Relaxed surfaces of MgGeAs2 (I-42d)

Miller indices refer to the conventional cell with roughly a = 6.0 Å, c = 10.9 Å. A slab's termination, or an adsorbate's site, needn't be the most stable one. Unless it was free, the lattice is the bulk crystal's, which may come from another functional.

A (110) slab (12 As, 6 Ge and 6 Mg atoms), relaxed in r2SCAN+rVV10:
24
Lattice="6.9412 0 0 -1.8444 6.6917 0 0 0 25.0456" pbc="T T F"
As -0.869 5.814 6.817
As 3.661 2.747 7.243
Mg 3.248 0.128 7.642
Ge 5.848 3.709 7.708
As 0.293 2.468 9.207
Mg -1.762 6.539 9.206
Ge 2.598 3.274 9.363
As 2.738 5.699 9.556
As 3.642 2.362 11.378
Mg -0.854 3.263 11.458
As -0.625 5.882 11.494
Ge 1.688 6.625 11.542
Ge -1.782 6.625 13.503
Mg 2.617 3.263 13.588
As 2.845 5.882 13.552
As 0.172 2.362 13.667
As -0.733 5.699 15.49
Ge -0.872 3.274 15.682
As 3.764 2.468 15.839
Mg 1.709 6.539 15.839
Ge 2.377 3.709 17.338
Mg 6.718 0.128 17.403
As 0.19 2.747 17.802
As 2.602 5.814 18.228

A (102) slab (24 As, 12 Ge and 12 Mg atoms), relaxed in r2SCAN+rVV10:
48
Lattice="5.9479 0 0 0 16.232 0 0 0 24.6401" pbc="T T F"
As 4.431 2.227 6.853
As 4.1 14.141 6.94
As 4.72 6.052 7.004
As 4.346 9.863 7.284
Mg 5.613 12.175 7.626
Mg 5.556 16.164 7.582
Ge 5.616 3.953 7.775
Ge 5.713 8.012 7.916
Mg 3.108 1.869 9.128
Mg 3.079 5.896 9.125
Ge 3.133 14.042 9.108
As 1.632 8.04 9.34
Ge 3.025 10.06 9.328
As 1.682 12.059 9.288
As 1.601 15.958 9.293
As 1.449 3.899 9.377
As 4.533 14.014 11.135
As 4.699 1.7 11.23
Ge 0.116 15.902 11.244
As 4.536 5.638 11.314
As 4.386 9.867 11.34
Ge 0.09 3.725 11.397
Mg 0.036 7.804 11.439
Mg 0.103 11.894 11.374
Mg 3.01 1.589 13.201
Ge 3.064 5.668 13.243
As 1.562 3.755 13.326
Mg 3.077 13.731 13.266
As 1.412 15.757 13.301
As 1.725 7.692 13.41
Ge 3.09 9.722 13.396
As 1.559 11.611 13.505
As 4.606 1.352 15.3
As 4.423 5.493 15.263
As 4.575 9.666 15.348
Ge 0.051 15.565 15.312
As 4.656 13.566 15.352
Mg 0.105 3.497 15.515
Mg 0.134 7.523 15.512
Ge 0.159 11.582 15.532
Ge 2.739 1.38 16.724
Ge 2.642 5.44 16.865
Mg 2.639 13.45 17.014
Mg 2.582 9.46 17.058
As 1.372 15.761 17.356
As 1.746 3.34 17.636
As 1.126 11.483 17.7
As 1.457 7.165 17.787

A (116) slab (28 As, 14 Ge and 14 Mg atoms), relaxed in r2SCAN+rVV10 with the first 24 atoms held:
56
Lattice="8.4117 0 0 0 13.7729 0 0 0 24.9012" pbc="T T F"
Ge 2.103 1.394 10.532
Mg 6.309 1.394 10.532
Ge 0 8.281 10.532
Mg 4.206 8.281 10.532
As 6.203 3.971 10.912
As 4.311 10.857 10.912
As 2.208 3.778 10.996
As 8.306 10.664 10.996
Mg 0 4.428 12.219
Ge 4.206 4.428 12.219
Mg 2.103 11.314 12.219
Ge 6.309 11.314 12.219
As 1.997 0.118 12.598
As 0.105 7.004 12.598
As 4.1 6.811 12.683
As 6.414 13.698 12.683
Ge 0 0.575 13.905
Mg 4.206 0.575 13.905
Ge 2.103 7.461 13.905
Mg 6.309 7.461 13.905
As 4.311 3.151 14.284
As 6.203 10.038 14.284
As 8.306 2.958 14.369
As 2.208 9.845 14.369
As 4.37 5.061 7.239
As 6.144 11.948 7.239
As 8.244 4.731 7.453
As 2.27 11.618 7.453
Mg 3.698 2.64 7.65
Mg 6.817 9.526 7.65
Ge 0.93 2.714 7.683
Ge 1.173 9.6 7.683
Ge 6.2 5.144 8.749
Mg 2.208 5.335 8.695
Ge 4.314 12.03 8.749
Mg 8.306 12.222 8.695
As 0.102 1.032 9.246
As 2.001 7.919 9.246
As 4.115 0.673 9.321
As 6.399 7.559 9.321
Ge 6.247 3.435 15.633
Mg 2.108 3.613 15.638
Ge 4.268 10.321 15.633
Mg 8.406 10.499 15.638
As 6.173 5.845 16.059
As 1.821 6.25 16.074
As 4.341 12.731 16.059
As 0.281 13.136 16.074
Ge 2.476 0.181 16.768
Ge 8.039 7.068 16.768
Mg 6.408 0.228 17.004
Mg 4.106 7.115 17.004
As 3.046 2.25 17.755
As 5.502 2.489 17.819
As 7.468 9.136 17.755
As 5.013 9.375 17.819

A (001) slab (24 As, 12 Ge and 12 Mg atoms), relaxed in r2SCAN+rVV10:
48
Lattice="5.9479 0 0 0 11.8959 0 0 0 30.8858" pbc="T T F"
As 4.021 2.317 7.005
As 1.992 3.755 7.049
Ge 0.017 3.02 8.47
Mg 3.266 0.476 8.633
Mg 2.739 5.651 8.647
Ge 5.146 8.239 8.86
As 4.696 10.429 9.717
As 1.261 1.463 9.921
As 4.707 4.536 9.944
As 1.302 7.49 9.882
Mg 2.997 2.981 11.227
Mg 2.991 8.962 11.216
Ge 0.036 11.826 11.312
Ge 0.079 5.961 11.355
As 4.47 1.303 12.637
As 1.55 4.598 12.705
As 4.494 7.33 12.665
As 1.527 10.503 12.705
Mg 0.02 2.942 14.017
Ge 3.037 5.954 14.058
Mg 0.028 8.913 14.104
Ge 2.996 11.894 14.069
As 1.646 1.487 15.443
As 4.361 4.438 15.422
As 1.698 7.435 15.443
As 4.361 10.432 15.464
Ge 2.996 2.976 16.817
Mg 0.028 5.957 16.782
Ge 3.037 8.915 16.828
Mg 0.02 0.032 16.869
As 4.47 1.671 18.249
As 1.527 4.366 18.181
As 4.494 7.54 18.221
As 1.55 10.272 18.181
Ge 0.079 8.909 19.53
Ge 0.036 3.044 19.574
Mg 2.991 5.907 19.67
Mg 2.997 11.889 19.659
As 4.707 10.334 20.941
As 1.261 1.511 20.964
As 1.302 7.379 21.004
As 4.696 4.441 21.169
Ge 5.146 6.631 22.026
Mg 2.739 9.219 22.239
Mg 3.266 2.498 22.253
Ge 0.017 11.85 22.416
As 1.992 11.115 23.837
As 4.021 0.657 23.881

A (103) slab (32 As, 16 Ge and 16 Mg atoms), relaxed in r2SCAN+rVV10 with the first 22 atoms held:
64
Lattice="5.9479 0 0 0 20.985 0 0 0 26.841" pbc="T T F"
Mg 2.974 7.265 11.464
Mg 0 17.758 11.464
As 1.338 9.256 11.855
As 4.312 19.749 11.855
Mg 0 0.754 12.247
Mg 2.974 11.247 12.247
As 4.461 2.872 12.559
As 1.487 13.365 12.559
Ge 0 4.736 13.029
Ge 2.974 15.229 13.029
As 4.61 6.727 13.42
As 1.636 17.22 13.42
Ge 0 8.718 13.812
Ge 2.974 19.211 13.812
As 1.487 0.09 14.282
As 4.461 10.582 14.282
Mg 2.974 2.207 14.594
Mg 0 12.7 14.594
As 1.338 4.198 14.986
As 4.312 14.691 14.986
Mg 2.974 6.189 15.377
Mg 0 16.682 15.377
As 2.357 5.596 7.438
As 1.453 9.815 7.843
As 4.302 20.625 7.933
Ge 2.817 7.835 8.239
As 1.099 14.216 8.42
Ge 5.216 18.438 8.49
Mg 5.462 1.8 8.637
As 4.005 4.126 8.607
Mg 2.609 12.113 8.623
Mg 0.159 5.627 9.02
Mg 2.726 16.027 9.279
As 1.5 18.388 9.323
As 4.74 7.781 9.56
Ge 0.055 9.816 9.877
Ge 2.893 20.339 9.874
As 4.626 11.774 10.243
As 1.568 1.4 10.25
Ge 0.113 13.765 10.556
Ge 2.96 3.37 10.709
As 4.502 15.603 11.139
As 1.459 5.176 11.187
As 1.528 8.344 15.702
As 4.433 18.771 15.654
Ge 5.934 20.577 16.132
Ge 3.087 10.182 16.285
As 4.542 1.562 16.591
As 1.652 12.173 16.598
Ge 5.867 3.608 16.967
Ge 3.029 14.131 16.964
As 1.766 16.166 17.281
As 4.474 5.559 17.518
Mg 5.7 7.92 17.562
Mg 3.133 18.32 17.821
Mg 2.488 1.162 18.204
Mg 5.583 11.834 18.218
As 1.031 19.821 18.234
Ge 2.242 5.509 18.351
As 4.073 9.731 18.421
Ge 5.791 16.112 18.602
As 1.328 3.322 18.908
As 4.427 14.132 18.998
As 5.331 18.35 19.403
